Relaxed structures from a DFT study of the reaction PH2* + H* → PH* + H2(g) (elimination from an adsorbed fragment; the group's H leaves with the other site's H, and its P atom bonds to that site) at neighbouring atoms of two dimers in one row (Ge-PH2 and Ge-H) on otherwise H-covered Si(001)-2×1

They can include metastable forms and reference structures, such as a clean host or a free molecule. Learned potentials proposed many of the starting structures, and made any amorphous part.

A slab (Ge2H49PSi110), relaxed in r2SCAN+rVV10 with the first 64 atoms held:
162
Lattice="15.3748 0 0 0 15.3748 0 0 0 25" pbc="T T F"
H 1.922 0.789 6
H 5.766 0.789 6
H 9.609 0.789 6
H 13.453 0.789 6
H 1.922 3.055 6
H 5.766 3.055 6
H 9.609 3.055 6
H 13.453 3.055 6
H 1.922 4.633 6
H 5.766 4.633 6
H 9.609 4.633 6
H 13.453 4.633 6
H 1.922 6.899 6
H 5.766 6.899 6
H 9.609 6.899 6
H 13.453 6.899 6
H 1.922 8.476 6
H 5.766 8.476 6
H 9.609 8.476 6
H 13.453 8.476 6
H 1.922 10.742 6
H 5.766 10.742 6
H 9.609 10.742 6
H 13.453 10.742 6
H 1.922 12.32 6
H 5.766 12.32 6
H 9.609 12.32 6
H 13.453 12.32 6
H 1.922 14.586 6
H 5.766 14.586 6
H 9.609 14.586 6
H 13.453 14.586 6
Si 1.922 1.922 6.968
Si 5.766 1.922 6.968
Si 9.609 1.922 6.968
Si 13.453 1.922 6.968
Si 1.922 5.766 6.968
Si 5.766 5.766 6.968
Si 9.609 5.766 6.968
Si 13.453 5.766 6.968
Si 1.922 9.609 6.968
Si 5.766 9.609 6.968
Si 9.609 9.609 6.968
Si 13.453 9.609 6.968
Si 1.922 13.453 6.968
Si 5.766 13.453 6.968
Si 9.609 13.453 6.968
Si 13.453 13.453 6.968
Si 0 1.922 8.327
Si 3.844 1.922 8.327
Si 7.687 1.922 8.327
Si 11.531 1.922 8.327
Si 0 5.766 8.327
Si 3.844 5.766 8.327
Si 7.687 5.766 8.327
Si 11.531 5.766 8.327
Si 0 9.609 8.327
Si 3.844 9.609 8.327
Si 7.687 9.609 8.327
Si 11.531 9.609 8.327
Si 0 13.453 8.327
Si 3.844 13.453 8.327
Si 7.687 13.453 8.327
Si 11.531 13.453 8.327
Si 3.875 0 9.683
Si 7.655 0 9.685
Si 11.565 0 9.683
Si 15.342 0 9.684
Si 3.875 3.843 9.682
Si 7.655 3.844 9.685
Si 11.565 3.843 9.683
Si 15.343 3.843 9.683
Si 3.876 7.687 9.684
Si 7.655 7.688 9.685
Si 11.564 7.687 9.685
Si 15.342 7.687 9.684
Si 3.876 11.532 9.684
Si 7.656 11.531 9.686
Si 11.563 11.532 9.685
Si 15.342 11.532 9.684
Si 1.922 0 10.958
Si 9.612 0 10.958
Si 1.922 3.844 10.959
Si 9.612 3.844 10.957
Si 1.922 7.687 10.959
Si 9.61 7.688 10.962
Si 1.922 11.531 10.959
Si 9.61 11.531 10.963
Si 5.764 0.001 11.124
Si 13.454 0.001 11.125
Si 5.763 3.842 11.122
Si 13.454 3.842 11.124
Si 5.765 7.686 11.125
Si 13.453 7.687 11.126
Si 5.765 11.532 11.125
Si 13.453 11.533 11.125
Si 1.921 1.922 12.274
Si 9.61 1.922 12.273
Si 1.922 5.765 12.275
Si 9.611 5.765 12.276
Si 1.922 9.609 12.275
Si 9.61 9.608 12.281
Si 1.921 13.453 12.274
Si 9.609 13.454 12.277
Si 5.763 1.922 12.526
Si 13.453 1.922 12.527
Si 5.758 5.762 12.524
Si 13.455 5.762 12.525
Si 5.757 9.609 12.525
Si 13.455 9.61 12.524
Si 5.762 13.456 12.526
Si 13.453 13.455 12.526
Si 0.109 1.922 13.768
Si 3.733 1.922 13.768
Si 7.795 1.922 13.763
Si 11.421 1.922 13.767
Si 7.789 5.739 13.754
Si 0.109 5.765 13.767
Si 3.732 5.766 13.771
Si 11.427 5.761 13.769
Si 0.108 9.609 13.766
Si 3.732 9.608 13.772
Si 7.787 9.608 13.754
Si 11.429 9.609 13.772
Si 0.109 13.453 13.767
Si 3.732 13.453 13.768
Si 7.792 13.479 13.763
Si 11.424 13.456 13.77
Si 0.717 0 14.987
Si 3.125 0 14.987
Si 8.403 0.012 14.988
Si 10.812 0.003 14.989
Si 0.717 3.844 14.988
Si 3.125 3.843 14.989
Si 8.402 3.835 14.985
Si 10.811 3.842 14.989
Si 0.715 7.687 14.986
Si 3.124 7.687 14.993
Ge 8.396 7.676 15.024
Si 10.848 7.684 14.993
Si 0.717 11.531 14.987
Si 3.125 11.531 14.988
Ge 8.397 11.54 15.022
Si 10.844 11.532 14.996
H 0.18 0 16.38
H 3.661 0.001 16.381
H 7.864 0.009 16.381
H 11.347 0.005 16.383
H 0.18 3.843 16.381
H 3.66 3.842 16.383
H 7.862 3.837 16.378
H 11.344 3.841 16.383
H 0.176 7.686 16.379
H 3.653 7.687 16.388
H 11.376 7.683 16.39
H 0.18 11.53 16.38
H 3.659 11.533 16.382
H 11.388 11.533 16.386
H 7.842 11.537 16.454
P 7.377 7.682 17.124
H 8.128 6.576 17.608
H 8.276 8.633 17.679

A slab (Ge2H47PSi110), relaxed in r2SCAN+rVV10 with the first 64 atoms held:
160
Lattice="15.3748 0 0 0 15.3748 0 0 0 25" pbc="T T F"
H 1.922 0.789 6
H 5.766 0.789 6
H 9.609 0.789 6
H 13.453 0.789 6
H 1.922 3.055 6
H 5.766 3.055 6
H 9.609 3.055 6
H 13.453 3.055 6
H 1.922 4.633 6
H 5.766 4.633 6
H 9.609 4.633 6
H 13.453 4.633 6
H 1.922 6.899 6
H 5.766 6.899 6
H 9.609 6.899 6
H 13.453 6.899 6
H 1.922 8.476 6
H 5.766 8.476 6
H 9.609 8.476 6
H 13.453 8.476 6
H 1.922 10.742 6
H 5.766 10.742 6
H 9.609 10.742 6
H 13.453 10.742 6
H 1.922 12.32 6
H 5.766 12.32 6
H 9.609 12.32 6
H 13.453 12.32 6
H 1.922 14.586 6
H 5.766 14.586 6
H 9.609 14.586 6
H 13.453 14.586 6
Si 1.922 1.922 6.968
Si 5.766 1.922 6.968
Si 9.609 1.922 6.968
Si 13.453 1.922 6.968
Si 1.922 5.766 6.968
Si 5.766 5.766 6.968
Si 9.609 5.766 6.968
Si 13.453 5.766 6.968
Si 1.922 9.609 6.968
Si 5.766 9.609 6.968
Si 9.609 9.609 6.968
Si 13.453 9.609 6.968
Si 1.922 13.453 6.968
Si 5.766 13.453 6.968
Si 9.609 13.453 6.968
Si 13.453 13.453 6.968
Si 0 1.922 8.327
Si 3.844 1.922 8.327
Si 7.687 1.922 8.327
Si 11.531 1.922 8.327
Si 0 5.766 8.327
Si 3.844 5.766 8.327
Si 7.687 5.766 8.327
Si 11.531 5.766 8.327
Si 0 9.609 8.327
Si 3.844 9.609 8.327
Si 7.687 9.609 8.327
Si 11.531 9.609 8.327
Si 0 13.453 8.327
Si 3.844 13.453 8.327
Si 7.687 13.453 8.327
Si 11.531 13.453 8.327
Si 15.332 -0.001 9.688
Si 3.877 3.847 9.692
Si 7.652 3.847 9.694
Si 15.332 3.845 9.688
Si 11.541 3.852 9.704
Si 3.872 7.679 9.674
Si 7.657 7.683 9.676
Si 11.589 7.67 9.665
Si 15.35 7.684 9.681
Si 3.872 11.539 9.674
Si 7.657 11.536 9.676
Si 11.589 11.548 9.664
Si 15.35 11.534 9.681
Si 3.877 15.372 9.692
Si 7.652 15.372 9.694
Si 11.541 15.367 9.704
Si 9.635 7.641 10.911
Si 9.634 11.578 10.911
Si 1.915 0.001 10.959
Si 1.915 3.843 10.959
Si 9.585 3.866 11.007
Si 1.927 7.686 10.959
Si 1.926 11.533 10.959
Si 9.585 15.353 11.007
Si 5.769 3.849 11.144
Si 13.44 3.846 11.136
Si 5.757 7.665 11.103
Si 13.466 7.678 11.119
Si 13.466 11.54 11.119
Si 5.758 11.553 11.103
Si 5.769 15.369 11.144
Si 13.44 15.373 11.136
Si 9.736 9.609 12.095
Si 1.913 1.922 12.277
Si 9.593 1.922 12.295
Si 1.911 5.764 12.275
Si 1.947 9.609 12.273
Si 1.911 13.454 12.275
Si 9.563 5.803 12.351
Si 5.744 9.609 12.44
Si 9.563 13.415 12.352
Si 5.76 1.922 12.539
Si 13.438 1.922 12.538
Si 13.437 5.77 12.542
Si 13.494 9.609 12.497
Si 13.437 13.449 12.542
Si 5.767 5.776 12.56
Si 5.767 13.442 12.56
Si 7.872 9.609 13.407
Si 11.46 9.609 13.694
Si 0.1 1.922 13.771
Si 3.725 1.922 13.772
Si 7.784 1.922 13.79
Si 11.407 1.922 13.787
Si 0.102 5.768 13.773
Si 3.722 5.764 13.767
Si 11.407 5.782 13.805
Si 0.131 9.609 13.758
Si 3.762 9.61 13.77
Si 11.407 13.436 13.805
Si 0.101 13.45 13.774
Si 3.722 13.454 13.767
Si 7.751 5.821 13.902
Si 7.75 13.397 13.902
Si 0.709 0 14.991
Si 3.117 0 14.992
Si 8.387 0.001 15.032
Si 0.709 3.844 14.991
Si 3.117 3.844 14.992
Si 8.387 3.843 15.032
Si 10.8 3.848 15.011
Si 0.725 7.691 14.987
Si 3.134 7.689 14.986
Si 10.84 7.747 14.976
Ge 8.397 7.939 14.998
Ge 8.397 11.28 14.997
Si 0.725 11.527 14.987
Si 3.134 11.53 14.987
Si 10.839 11.471 14.977
Si 10.799 15.371 15.011
H 6.408 9.61 16.269
H 0.174 0 16.385
H 3.654 -0.001 16.385
H 11.338 0.006 16.404
H 7.877 0.053 16.434
H 0.173 3.844 16.384
H 3.654 3.846 16.385
H 7.878 3.789 16.434
H 11.339 3.839 16.403
H 0.19 7.704 16.38
H 3.672 7.686 16.379
H 11.387 7.81 16.364
H 11.387 11.409 16.364
H 0.19 11.513 16.381
H 3.672 11.533 16.38
P 7.77 9.61 16.702
